Relaxed structures: Pnma NiSi(001) on Fm-3m CaF2(111)

6 cells of NiSi(001) on 8 of CaF2(111), with [010] along [1-21]; the film is strained by +0.1% and −0.2% in the plane and +0.2% along its normal. The learned potential PET-MAD placed the film on the substrate, for up to three pairs of terminations. DFT then relaxed up to 6 Å on each side of the interface, with the rest of the substrate held and the rest of the film rigid, and the same atoms of each slab alone.

The interface (48 Ca, 96 F, 60 Ni and 60 Si atoms), relaxed in r2SCAN+rVV10:
264
Lattice="0 6.6465 0 -15.3495 0 0 0 0 46.08" pbc="T T F"
F -15.345 0.002 7.117
F -11.508 0.002 7.117
F -7.67 0.002 7.117
F -3.833 0.002 7.117
F -13.427 3.325 7.117
F -9.589 3.325 7.117
F -5.752 3.325 7.117
F -1.914 3.325 7.117
Ca -13.429 1.106 7.926
Ca -9.591 1.106 7.926
Ca -5.754 1.106 7.926
Ca -1.917 1.106 7.926
Ca -15.347 4.429 7.926
Ca -11.51 4.429 7.926
Ca -7.673 4.429 7.926
Ca -3.835 4.429 7.926
F -15.345 2.216 8.716
F -11.508 2.216 8.716
F -7.67 2.216 8.716
F -3.833 2.216 8.716
F -13.426 5.539 8.716
F -9.589 5.539 8.716
F -5.752 5.539 8.716
F -1.914 5.539 8.716
F -13.43 1.107 10.259
F -9.593 1.107 10.259
F -5.756 1.107 10.259
F -1.918 1.107 10.259
F -11.512 4.431 10.259
F -7.674 4.431 10.259
F -3.837 4.431 10.259
F 0 4.431 10.259
Ca -11.516 2.215 11.042
Ca -7.678 2.215 11.042
Ca -3.841 2.215 11.042
Ca -0.004 2.215 11.042
Ca -13.434 5.538 11.042
Ca -9.597 5.538 11.042
Ca -5.76 5.538 11.042
Ca -1.922 5.538 11.042
F -13.431 3.322 11.831
F -9.593 3.322 11.831
F -5.756 3.322 11.831
F -1.919 3.322 11.831
F -11.512 6.645 11.831
F -7.675 6.645 11.831
F -3.837 6.645 11.831
F 0 6.645 11.831
F -11.512 2.216 13.402
F -7.675 2.216 13.402
F -3.837 2.216 13.402
F 0 2.216 13.402
F -13.431 5.539 13.402
F -9.593 5.539 13.402
F -5.756 5.539 13.402
F -1.919 5.539 13.402
Ca -11.512 0 14.185
Ca -7.675 0 14.185
Ca -3.837 0 14.185
Ca 0 0 14.185
Ca -13.431 3.323 14.185
Ca -9.593 3.323 14.185
Ca -5.756 3.323 14.185
Ca -1.919 3.323 14.185
F -13.431 1.108 14.969
F -9.593 1.108 14.969
F -5.756 1.108 14.969
F -1.919 1.108 14.969
F -11.512 4.431 14.969
F -7.675 4.431 14.969
F -3.837 4.431 14.969
F 0 4.431 14.969
F -11.512 0 16.535
F -7.675 0 16.535
F -3.837 0 16.535
F 0 0 16.535
F -13.431 3.323 16.535
F -9.593 3.323 16.535
F -5.756 3.323 16.535
F -1.919 3.323 16.535
Ca -13.431 1.108 17.319
Ca -9.593 1.108 17.319
Ca -5.756 1.108 17.319
Ca -1.919 1.108 17.319
Ca -11.512 4.431 17.319
Ca -7.675 4.431 17.319
Ca -3.837 4.431 17.319
Ca 0 4.431 17.319
F -11.512 2.216 18.102
F -7.675 2.216 18.102
F -3.837 2.216 18.102
F 0 2.216 18.102
F -13.431 5.539 18.102
F -9.593 5.539 18.102
F -5.756 5.539 18.102
F -1.919 5.539 18.102
F -13.419 1.127 19.679
F -9.594 1.108 19.654
F -5.761 1.079 19.664
F -1.91 1.111 19.682
F -15.328 4.431 19.653
F -11.533 4.441 19.673
F -7.682 4.439 19.682
F -3.806 4.416 19.665
Ca -11.51 2.231 20.439
Ca -3.822 2.191 20.449
Ca -9.59 5.53 20.444
Ca -1.905 5.544 20.446
Ca -15.345 2.209 20.454
Ca -7.667 2.234 20.468
Ca -5.765 5.514 20.455
Ca -13.43 5.559 20.452
F -11.466 0.024 21.232
F -7.714 0.044 21.247
F -9.643 3.305 21.22
F -5.695 3.274 21.18
F -1.834 3.366 21.249
F -15.324 6.637 21.228
F -3.871 6.585 21.231
F -13.472 3.36 21.278
F -3.631 2.171 22.742
F -11.596 2.269 22.81
F -7.698 2.503 22.801
F -5.932 5.333 22.78
F -9.597 5.413 22.822
F -13.359 5.678 22.818
F -1.886 5.679 22.796
F -15.316 2.074 22.878
Ca -11.397 0.044 23.536
Ca -7.675 0.031 23.53
F -5.739 1.056 23.547
Ca -3.895 6.564 23.54
Ca -5.629 3.241 23.558
Ca -13.509 3.325 23.579
Ca -9.637 3.268 23.635
Ca -1.893 3.406 23.565
Ca -15.307 6.583 23.645
F -9.536 1.103 24.044
F -15.316 4.421 24.084
F -3.795 4.42 24.142
F -11.69 4.49 24.419
F -2.047 1.16 24.507
F -13.201 1.177 24.649
F -7.821 4.529 24.693
Si -1.592 1.217 26.26
Si -11.757 4.565 26.313
Si -12.505 1.243 26.387
Si -6.731 1.279 26.383
Si -7.406 4.549 26.422
Si -2.165 4.588 26.796
Ni -10.761 2.675 26.889
Ni -0.506 3.057 26.871
Ni -5.673 3.155 26.899
Ni -5.682 5.994 26.89
Ni -0.479 6.089 26.902
Ni -10.785 6.463 26.871
Ni -2.985 2.63 27.437
Ni -13.217 3.129 27.38
Ni -13.223 6.006 27.41
Ni -8.131 6.426 27.447
Ni -8.149 2.719 27.497
Ni -2.997 6.513 27.469
Si -14.676 1.252 27.78
Si -9.617 4.577 27.758
Si -4.721 1.254 27.995
Si -4.4 4.574 27.999
Si -9.756 1.232 28.224
Si -14.855 4.56 28.186
Si -11.575 2.908 29.017
Si -6.488 2.912 29.044
Si -1.31 2.87 29.018
Si -11.581 6.226 29.017
Si -6.488 6.231 29.03
Si -1.305 6.265 29.037
Ni -13.185 1.249 29.561
Ni -8.029 1.24 29.647
Ni -2.929 1.252 29.637
Ni -13.125 4.562 29.629
Ni -8.089 4.575 29.561
Ni -2.873 4.569 29.589
Ni -10.6 1.242 30.345
Ni -5.474 1.245 30.269
Ni -0.349 1.251 30.285
Ni -10.599 4.569 30.258
Ni -5.466 4.575 30.257
Ni -0.351 4.561 30.328
Si -14.098 2.889 30.877
Si -8.995 2.927 30.871
Si -3.871 2.919 30.872
Si -14.101 6.246 30.87
Si -8.994 6.211 30.878
Si -3.868 6.223 30.872
Si -12.268 1.246 31.797
Si -7.152 1.246 31.797
Si -2.036 1.246 31.797
Si -12.268 4.57 31.797
Si -7.152 4.57 31.797
Si -2.036 4.57 31.797
Ni -10.666 2.907 32.392
Ni -5.55 2.907 32.392
Ni -0.433 2.907 32.392
Ni -10.666 6.231 32.392
Ni -5.55 6.231 32.392
Ni -0.433 6.231 32.392
Ni -13.223 2.907 33.073
Ni -8.107 2.907 33.073
Ni -2.99 2.907 33.073
Ni -13.223 6.23 33.073
Ni -8.107 6.23 33.073
Ni -2.99 6.23 33.073
Si -14.827 1.246 33.667
Si -9.71 1.246 33.667
Si -4.594 1.246 33.667
Si -14.827 4.569 33.667
Si -9.71 4.569 33.667
Si -4.594 4.569 33.667
Si -11.545 2.909 34.577
Si -6.429 2.909 34.577
Si -1.312 2.909 34.577
Si -11.545 6.232 34.577
Si -6.429 6.232 34.577
Si -1.312 6.232 34.577
Ni -13.141 1.247 35.176
Ni -8.024 1.247 35.176
Ni -2.908 1.247 35.176
Ni -13.141 4.57 35.176
Ni -8.024 4.57 35.176
Ni -2.908 4.57 35.176
Ni -10.602 1.247 35.836
Ni -5.486 1.247 35.836
Ni -0.369 1.247 35.836
Ni -10.602 4.57 35.836
Ni -5.486 4.57 35.836
Ni -0.369 4.57 35.836
Si -14.129 2.909 36.393
Si -9.012 2.909 36.393
Si -3.896 2.909 36.393
Si -14.129 6.232 36.393
Si -9.012 6.232 36.393
Si -3.896 6.232 36.393
Si -12.274 1.248 37.408
Si -7.158 1.248 37.408
Si -2.042 1.248 37.408
Si -12.274 4.572 37.408
Si -7.158 4.572 37.408
Si -2.042 4.572 37.408
Ni -10.711 2.91 37.886
Ni -5.594 2.91 37.886
Ni -0.478 2.91 37.886
Ni -10.711 6.233 37.886
Ni -5.594 6.233 37.886
Ni -0.478 6.233 37.886
Ni -13.318 2.91 38.547
Ni -8.201 2.91 38.547
Ni -3.085 2.91 38.547
Ni -13.318 6.233 38.547
Ni -8.201 6.233 38.547
Ni -3.085 6.233 38.547
Si -14.803 1.246 38.971
Si -9.687 1.246 38.971
Si -4.57 1.246 38.971
Si -14.803 4.57 38.971
Si -9.687 4.57 38.971
Si -4.57 4.57 38.971

The strained slab of Pnma NiSi(001) alone (60 Ni and 60 Si atoms), relaxed in r2SCAN+rVV10:
120
Lattice="0 6.6465 0 -15.3495 0 0 0 0 25.92" pbc="T T F"
Si -11.77 1.244 6.596
Si -1.574 1.244 6.564
Si -6.673 4.567 6.569
Si -7.338 1.243 6.953
Si -12.441 4.567 6.956
Si -2.265 4.567 6.98
Ni -5.605 2.709 7.2
Ni -10.706 3.105 7.197
Ni -0.519 3.118 7.227
Ni -10.706 6.028 7.197
Ni -0.519 6.016 7.226
Ni -5.605 6.424 7.2
Ni -13.196 2.625 7.749
Ni -8.08 3.178 7.748
Ni -8.08 5.956 7.748
Ni -13.196 6.508 7.748
Ni -2.98 2.623 7.754
Ni -2.98 6.511 7.753
Si -9.596 1.243 8.118
Si -4.519 4.566 8.136
Si -14.928 1.243 8.307
Si -14.578 4.567 8.282
Si -4.609 1.243 8.519
Si -9.704 4.567 8.517
Si -11.542 2.866 9.319
Si -6.439 2.924 9.323
Si -1.338 2.894 9.338
Si -6.438 6.208 9.323
Si -1.338 6.238 9.338
Si -11.543 6.266 9.319
Ni -8.036 1.242 9.846
Ni -2.912 4.566 9.841
Ni -13.139 1.243 9.932
Ni -13.088 4.566 9.906
Ni -2.878 1.243 9.96
Ni -7.98 4.566 9.963
Ni -10.557 1.242 10.576
Ni -5.458 1.242 10.617
Ni -0.32 1.242 10.58
Ni -10.564 4.566 10.612
Ni -5.432 4.566 10.568
Ni -0.327 4.566 10.557
Si -14.073 2.914 11.179
Si -8.953 2.883 11.18
Si -3.84 2.922 11.18
Si -14.073 6.217 11.179
Si -8.953 6.248 11.18
Si -3.841 6.21 11.18
Si -12.237 1.242 12.1
Si -7.12 1.242 12.1
Si -2.004 1.242 12.1
Si -12.237 4.565 12.1
Si -7.12 4.565 12.1
Si -2.004 4.565 12.1
Ni -10.634 2.903 12.695
Ni -5.518 2.903 12.695
Ni -0.401 2.903 12.695
Ni -10.634 6.226 12.695
Ni -5.518 6.226 12.695
Ni -0.401 6.226 12.695
Ni -13.192 2.902 13.376
Ni -8.075 2.902 13.376
Ni -2.959 2.902 13.376
Ni -13.192 6.226 13.376
Ni -8.075 6.226 13.376
Ni -2.959 6.226 13.376
Si -14.795 1.241 13.97
Si -9.678 1.241 13.97
Si -4.562 1.241 13.97
Si -14.795 4.564 13.97
Si -9.678 4.564 13.97
Si -4.562 4.564 13.97
Si -11.513 2.905 14.88
Si -6.397 2.905 14.88
Si -1.28 2.905 14.88
Si -11.513 6.228 14.88
Si -6.397 6.228 14.88
Si -1.28 6.228 14.88
Ni -13.109 1.243 15.479
Ni -7.992 1.243 15.479
Ni -2.876 1.243 15.479
Ni -13.109 4.566 15.479
Ni -7.992 4.566 15.479
Ni -2.876 4.566 15.479
Ni -10.571 1.243 16.139
Ni -5.454 1.243 16.139
Ni -0.338 1.243 16.139
Ni -10.571 4.566 16.139
Ni -5.454 4.566 16.139
Ni -0.338 4.566 16.139
Si -14.097 2.905 16.696
Si -8.98 2.905 16.696
Si -3.864 2.905 16.696
Si -14.097 6.228 16.696
Si -8.98 6.228 16.696
Si -3.864 6.228 16.696
Si -12.243 1.244 17.711
Si -7.126 1.244 17.711
Si -2.01 1.244 17.711
Si -12.243 4.567 17.711
Si -7.126 4.567 17.711
Si -2.01 4.567 17.711
Ni -10.679 2.906 18.189
Ni -5.563 2.906 18.189
Ni -0.446 2.906 18.189
Ni -10.679 6.229 18.189
Ni -5.563 6.229 18.189
Ni -0.446 6.229 18.189
Ni -13.286 2.906 18.85
Ni -8.169 2.906 18.85
Ni -3.053 2.906 18.85
Ni -13.286 6.229 18.85
Ni -8.169 6.229 18.85
Ni -3.053 6.229 18.85
Si -14.771 1.242 19.274
Si -9.655 1.242 19.274
Si -4.539 1.242 19.274
Si -14.771 4.566 19.274
Si -9.655 4.566 19.274
Si -4.539 4.566 19.274
